Relaxed surfaces of CuInSe2 (I-42d)

Miller indices refer to the conventional cell with roughly a = 5.8 Å, c = 11.6 Å. A slab's termination, or an adsorbate's site, needn't be the most stable one. Unless it was free, the lattice is the bulk crystal's, which may come from another functional.

A (101) slab (6 Cu, 6 In and 12 Se atoms), relaxed in r2SCAN with the first 10 atoms held:
24
Lattice="5.7536 0 0 -2.8768 6.4639 0 0 0 29.2855" pbc="T T F"
Se 1.438 5.773 11.811
Cu 2.877 3.903 12.322
Se 1.586 1.967 12.966
Cu 2.877 0.031 13.61
Se -1.438 4.625 14.122
In 0 2.623 14.898
Se 4.167 0.687 15.543
In 2.877 5.215 16.187
Se 1.438 3.213 16.963
Cu 2.877 1.343 17.475
Se 1.261 4.484 7.364
Cu 2.869 5.877 8.084
Cu 2.572 3.182 8.746
Se 1.557 0.847 8.909
In 0.145 5.198 9.581
Se 4.208 3.32 10.389
In 0.016 1.298 10.987
Se -1.289 5.864 18.151
Cu 0.112 4.003 18.854
Se 4.419 2.06 19.21
In 2.868 6.425 20.174
In 2.475 2.459 20.819
Se 1.166 4.63 20.914
Se 1.45 0.621 22.171

A (102) slab (12 Cu, 12 In and 24 Se atoms), relaxed in r2SCAN:
48
Lattice="5.7536 0 0 0 16.3229 0 0 0 24.7516" pbc="T T F"
Se 1.52 8.112 6.945
Se 1.321 11.989 6.928
Se 1.329 16.23 6.971
Se 1.451 4.135 7.077
Cu 2.477 6.145 7.745
Cu 2.481 10.113 7.719
In 2.461 14.025 7.773
In 2.544 1.963 7.867
In 0.151 8.23 9.073
Se 4.38 10.375 9.137
Cu 0.293 12.228 9.067
Cu 0.194 16.271 9.106
In 0.047 4.23 9.29
Se 4.56 14.248 9.277
Se 4.189 6.221 9.361
Se 4.518 1.901 9.481
Se 1.564 0.078 11.144
In 2.961 10.158 11.306
Se 1.341 12.252 11.286
Cu 2.98 2.044 11.371
Se 1.664 4.072 11.351
Cu 2.89 6.159 11.399
Se 1.425 8.067 11.407
In 3.029 14.232 11.423
In 0.152 0.088 13.329
Se 4.302 6.253 13.345
In 0.084 4.161 13.446
Cu 0.013 8.16 13.352
Se 4.541 10.248 13.401
Cu 0.103 12.276 13.38
Se 4.218 2.067 13.466
Se 4.441 14.241 13.608
Se 1.641 12.418 15.27
Se 1.313 8.099 15.391
Se 1.683 0.071 15.475
In 2.924 10.089 15.461
Se 1.503 3.945 15.615
Cu 3.071 14.371 15.646
Cu 3.17 2.091 15.685
In 3.028 6.09 15.679
In 5.421 12.357 16.885
In 5.337 0.294 16.979
Cu 5.358 4.207 17.032
Cu 5.353 8.174 17.007
Se 4.328 10.184 17.675
Se 4.198 2.33 17.824
Se 4.397 6.208 17.807
Se 4.205 14.412 17.781

A (001) slab (6 Cu, 6 In and 12 Se atoms), relaxed in r2SCAN:
24
Lattice="5.7536 0 0 0 5.7536 0 0 0 31.7053" pbc="T T F"
Se 1.62 1.77 6.741
In 2.467 0.401 8.587
Cu 0.357 2.296 8.582
Se 1.424 4.145 9.891
Se 4.368 1.583 9.993
Cu 2.877 2.917 11.384
In 0.007 5.682 11.465
Se 1.619 1.448 12.878
Se 4.12 4.297 12.929
Cu 2.86 0.014 14.374
In 0.005 2.859 14.38
Se 4.315 1.251 15.853
Se 1.438 4.484 15.853
Cu 0.017 0.014 17.331
In 2.872 2.859 17.326
Se 1.258 1.448 18.828
Se 4.51 4.297 18.777
In 2.87 5.682 20.24
Cu 0 2.917 20.322
Se 4.262 1.583 21.712
Se 1.453 4.145 21.814
In 0.41 0.401 23.118
Cu 2.52 2.296 23.124
Se 1.257 1.77 24.964

A (110) slab (10 Cu, 10 In and 20 Se atoms), relaxed in r2SCAN with the first 16 atoms held:
40
Lattice="7.0751 0 0 -2.3963 6.657 0 0 0 32.8571" pbc="T T F"
Se -1.273 5.739 13.273
In 3.538 0 13.377
Cu -1.198 3.328 13.377
Se 3.584 2.582 13.482
Se 0.046 2.582 15.307
In 0 0 15.411
Cu 2.339 3.328 15.411
Se 2.265 5.739 15.516
Se 3.463 2.411 17.341
Cu 3.538 0 17.446
In -1.198 3.328 17.446
Se -1.152 5.911 17.55
Se 2.385 5.911 19.375
Cu 0 0 19.48
In 2.339 3.328 19.48
Se -0.074 2.411 19.585
Se 2.105 5.709 6.918
Se -0.02 2.578 7.073
In 6.591 0.131 7.752
Cu 2.016 3.564 7.785
Cu 1.356 6.531 9.022
Se 3.479 2.337 9.153
In -1.197 3.382 9.243
Se -1.061 5.967 9.393
Se 2.384 5.908 11.169
In 2.335 3.297 11.3
Cu -2.384 6.649 11.306
Se -0.112 2.407 11.432
Se -1.31 5.735 21.425
Cu -1.186 3.32 21.551
In 1.136 6.626 21.557
Se 3.582 2.58 21.688
Se 0.137 2.639 23.464
In 0.001 0.053 23.614
Se 2.281 5.666 23.704
Cu 2.555 3.203 23.835
Cu 3.214 0.235 25.072
In 5.393 3.459 25.105
Se -1.218 5.906 25.784
Se 3.303 2.381 25.94
